Relaxed structures from a DFT study of SiI2OH adsorbed on Si-terminated Mo3Si(110)

They can include metastable forms and reference structures, such as a clean host or a free molecule. Learned potentials proposed many of the starting structures, and made any amorphous part.

A slab (HI2Mo48OSi25), relaxed in rev-vdW-DF2 with the first 32 atoms held:
77
Lattice="11.9807 0 0 -3.9936 11.2955 0 0 0 25" pbc="T T F"
Si 5.99 0 6
Si 9.984 1.412 6
Si 1.997 2.824 6
Si 5.99 4.236 6
Si -1.997 5.648 6
Si 1.997 7.06 6
Si 5.99 8.472 6
Si -1.997 9.884 6
Mo 0.499 0.706 6.865
Mo 3.494 0.706 6.865
Mo -0.499 3.53 6.865
Mo 8.486 3.53 6.865
Mo 4.493 6.354 6.865
Mo 7.488 6.354 6.865
Mo 0.499 9.178 6.865
Mo 3.494 9.178 6.865
Mo 7.987 0.706 7.729
Mo 5.99 2.118 7.729
Mo 3.994 3.53 7.729
Mo 1.997 4.942 7.729
Mo 0 6.354 7.729
Mo -1.997 7.766 7.729
Mo 7.987 9.178 7.729
Mo 5.99 10.589 7.729
Mo 1.498 2.118 8.594
Mo 10.483 2.118 8.594
Mo 6.489 4.942 8.594
Mo 9.485 4.942 8.594
Mo 2.496 7.766 8.594
Mo 5.491 7.766 8.594
Mo -1.498 10.589 8.594
Mo 1.498 10.589 8.594
Si 0.014 0.02 9.437
Si 3.992 1.397 9.436
Si 8.004 2.831 9.442
Si -0.014 4.229 9.436
Si 3.999 5.655 9.425
Si 7.985 7.062 9.447
Si 0.001 8.49 9.442
Si 3.997 9.883 9.447
Mo 9.453 0.61 10.329
Mo 6.579 0.771 10.323
Mo 5.435 3.44 10.316
Mo 2.559 3.619 10.316
Mo 1.431 6.271 10.316
Mo -1.466 6.46 10.323
Mo -2.576 9.116 10.329
Mo 6.551 9.264 10.279
Mo 5.988 6.339 11.143
Mo 3.98 7.759 11.143
Mo 2.009 0.724 11.158
Mo 0.013 2.136 11.158
Mo 9.992 3.538 11.161
Mo 7.99 4.944 11.163
Mo 1.998 9.181 11.163
Mo 0.005 10.6 11.161
Mo 4.457 2.061 12.114
Mo 7.563 2.198 12.093
Mo 0.457 4.889 12.114
Mo 3.541 5.008 12.097
Mo -0.449 7.864 12.093
Mo 8.394 7.649 12.212
Mo 4.413 10.464 12.212
Mo 7.56 10.692 12.202
Si 6.025 8.52 12.578
Si 6.036 0.085 12.691
Si 9.948 1.351 12.693
Si 2.045 2.892 12.692
Si 5.953 4.171 12.687
Si -1.932 5.719 12.691
Si 1.948 7.003 12.687
Si -2.043 9.83 12.693
Si 7.282 10.3 14.612
I 8.032 7.745 15.16
I 4.622 10.155 15.16
O 7.883 11.155 15.887
H 7.691 10.889 16.8

A slab (HI2Mo48OSi25), relaxed in rev-vdW-DF2 with the first 32 atoms held:
77
Lattice="11.9807 0 0 -3.9936 11.2955 0 0 0 25" pbc="T T F"
Si 5.99 0 6
Si 9.984 1.412 6
Si 1.997 2.824 6
Si 5.99 4.236 6
Si -1.997 5.648 6
Si 1.997 7.06 6
Si 5.99 8.472 6
Si -1.997 9.884 6
Mo 0.499 0.706 6.865
Mo 3.494 0.706 6.865
Mo -0.499 3.53 6.865
Mo 8.486 3.53 6.865
Mo 4.493 6.354 6.865
Mo 7.488 6.354 6.865
Mo 0.499 9.178 6.865
Mo 3.494 9.178 6.865
Mo 7.987 0.706 7.729
Mo 5.99 2.118 7.729
Mo 3.994 3.53 7.729
Mo 1.997 4.942 7.729
Mo 0 6.354 7.729
Mo -1.997 7.766 7.729
Mo 7.987 9.178 7.729
Mo 5.99 10.589 7.729
Mo 1.498 2.118 8.594
Mo 10.483 2.118 8.594
Mo 6.489 4.942 8.594
Mo 9.485 4.942 8.594
Mo 2.496 7.766 8.594
Mo 5.491 7.766 8.594
Mo -1.498 10.589 8.594
Mo 1.498 10.589 8.594
Si 0.015 0.009 9.44
Si 3.978 1.402 9.443
Si 7.993 2.834 9.431
Si -0.008 4.228 9.438
Si 3.998 5.659 9.439
Si 7.986 7.045 9.441
Si 0.004 8.477 9.447
Si 3.984 9.873 9.434
Mo 9.424 0.618 10.319
Mo 6.546 0.79 10.318
Mo 5.425 3.443 10.317
Mo 2.528 3.624 10.319
Mo 1.423 6.289 10.298
Mo -1.419 6.423 10.32
Mo -2.528 9.078 10.321
Mo 6.555 9.264 10.314
Mo 9.979 3.518 11.149
Mo 1.995 0.71 11.168
Mo -0.01 2.109 11.163
Mo 7.983 4.93 11.152
Mo 5.992 6.352 11.156
Mo 4 7.775 11.151
Mo 1.994 9.18 11.161
Mo 0.001 10.594 11.169
Mo 4.437 2.065 12.115
Mo 7.531 2.179 12.106
Mo 3.556 5.019 12.081
Mo 8.434 7.675 12.088
Mo 4.448 10.526 12.102
Mo 7.527 10.643 12.116
Mo 0.413 4.841 12.211
Mo -0.41 7.883 12.21
Si 1.975 6.969 12.644
Si 6.031 0.067 12.691
Si 9.94 1.354 12.696
Si 2.032 2.901 12.704
Si 5.947 4.172 12.688
Si -1.972 5.701 12.675
Si 6.039 8.531 12.684
Si -2.06 9.819 12.688
Si 0.4 5.129 14.679
I -0.173 7.781 15.123
O 1.727 4.917 15.649
I 10.469 4.072 15.986
H 1.58 4.875 16.609

A slab (HI2Mo48OSi25), relaxed in rev-vdW-DF2 with the first 32 atoms held:
77
Lattice="11.9807 0 0 -3.9936 11.2955 0 0 0 25" pbc="T T F"
Si 5.99 0 6
Si 9.984 1.412 6
Si 1.997 2.824 6
Si 5.99 4.236 6
Si -1.997 5.648 6
Si 1.997 7.06 6
Si 5.99 8.472 6
Si -1.997 9.884 6
Mo 0.499 0.706 6.865
Mo 3.494 0.706 6.865
Mo -0.499 3.53 6.865
Mo 8.486 3.53 6.865
Mo 4.493 6.354 6.865
Mo 7.488 6.354 6.865
Mo 0.499 9.178 6.865
Mo 3.494 9.178 6.865
Mo 7.987 0.706 7.729
Mo 5.99 2.118 7.729
Mo 3.994 3.53 7.729
Mo 1.997 4.942 7.729
Mo 0 6.354 7.729
Mo -1.997 7.766 7.729
Mo 7.987 9.178 7.729
Mo 5.99 10.589 7.729
Mo 1.498 2.118 8.594
Mo 10.483 2.118 8.594
Mo 6.489 4.942 8.594
Mo 9.485 4.942 8.594
Mo 2.496 7.766 8.594
Mo 5.491 7.766 8.594
Mo -1.498 10.589 8.594
Mo 1.498 10.589 8.594
Si 0.005 0.011 9.438
Si 3.99 1.395 9.44
Si 8.001 2.83 9.441
Si -0.007 4.227 9.431
Si 4 5.66 9.434
Si 7.978 7.052 9.439
Si 0.004 8.489 9.443
Si 3.99 9.879 9.447
Mo 9.445 0.608 10.32
Mo 6.573 0.77 10.321
Mo 5.432 3.44 10.314
Mo 2.559 3.616 10.319
Mo 1.437 6.273 10.318
Mo -1.439 6.445 10.317
Mo -2.574 9.116 10.319
Mo 6.526 9.27 10.298
Mo 0.009 2.126 11.149
Mo 2.002 0.718 11.162
Mo 9.994 3.538 11.152
Mo 7.989 4.941 11.156
Mo 5.984 6.344 11.151
Mo 3.991 7.768 11.161
Mo 1.993 9.175 11.169
Mo -0.004 10.59 11.168
Mo 4.455 2.063 12.116
Mo 7.556 2.198 12.088
Mo 0.456 4.881 12.106
Mo 3.539 5.005 12.102
Mo 8.434 7.683 12.082
Mo -0.467 7.836 12.115
Mo 4.412 10.466 12.21
Mo 7.554 10.704 12.212
Si 6.068 8.522 12.645
Si 6.03 0.081 12.688
Si 9.943 1.371 12.675
Si 2.036 2.885 12.696
Si 5.951 4.17 12.684
Si -1.951 5.71 12.688
Si 1.947 7 12.691
Si -2.058 9.825 12.704
Si 7.276 10.621 14.679
I 4.585 10.273 15.121
O 7.921 9.446 15.653
I -0.36 1.486 15.981
H 7.913 9.604 16.612

A slab (HI2Mo48OSi25), relaxed in rev-vdW-DF2 with the first 32 atoms held:
77
Lattice="11.9807 0 0 -3.9936 11.2955 0 0 0 25" pbc="T T F"
Si 5.99 0 6
Si 9.984 1.412 6
Si 1.997 2.824 6
Si 5.99 4.236 6
Si -1.997 5.648 6
Si 1.997 7.06 6
Si 5.99 8.472 6
Si -1.997 9.884 6
Mo 0.499 0.706 6.865
Mo 3.494 0.706 6.865
Mo -0.499 3.53 6.865
Mo 8.486 3.53 6.865
Mo 4.493 6.354 6.865
Mo 7.488 6.354 6.865
Mo 0.499 9.178 6.865
Mo 3.494 9.178 6.865
Mo 7.987 0.706 7.729
Mo 5.99 2.118 7.729
Mo 3.994 3.53 7.729
Mo 1.997 4.942 7.729
Mo 0 6.354 7.729
Mo -1.997 7.766 7.729
Mo 7.987 9.178 7.729
Mo 5.99 10.589 7.729
Mo 1.498 2.118 8.594
Mo 10.483 2.118 8.594
Mo 6.489 4.942 8.594
Mo 9.485 4.942 8.594
Mo 2.496 7.766 8.594
Mo 5.491 7.766 8.594
Mo -1.498 10.589 8.594
Mo 1.498 10.589 8.594
Si 0.006 0.018 9.444
Si 3.986 1.395 9.438
Si 7.992 2.828 9.444
Si -0.005 4.216 9.444
Si 4 5.652 9.439
Si 7.984 7.048 9.43
Si 0.005 8.478 9.429
Si 3.978 9.88 9.44
Mo 9.403 0.642 10.323
Mo 6.537 0.808 10.333
Mo 5.452 3.433 10.291
Mo 2.576 3.589 10.32
Mo 1.44 6.26 10.316
Mo -1.438 6.432 10.32
Mo -2.559 9.092 10.319
Mo 6.548 9.268 10.312
Mo 5.995 6.371 11.134
Mo 1.985 9.157 11.145
Mo -0.013 10.577 11.149
Mo 1.997 0.703 11.174
Mo 0.006 2.12 11.167
Mo 9.982 3.524 11.177
Mo 7.989 4.938 11.165
Mo 3.991 7.767 11.155
Mo 0.463 4.863 12.109
Mo 3.544 5.022 12.097
Mo 8.439 7.701 12.101
Mo -0.457 7.827 12.108
Mo 4.425 10.514 12.093
Mo 7.523 10.642 12.116
Mo 4.474 2.015 12.216
Mo 7.552 2.245 12.229
Si 5.92 4.241 12.624
Si 9.948 1.329 12.693
Si 2.072 2.886 12.713
Si -1.946 5.711 12.691
Si 1.943 6.992 12.685
Si 6.031 8.535 12.685
Si -2.04 9.82 12.695
Si 2.024 11.29 12.667
Si 5.429 2.113 14.5
O 7.187 2.125 14.477
H 7.614 2.782 15.061
I 5.206 4.467 15.683
I 4.926 0.443 16.309
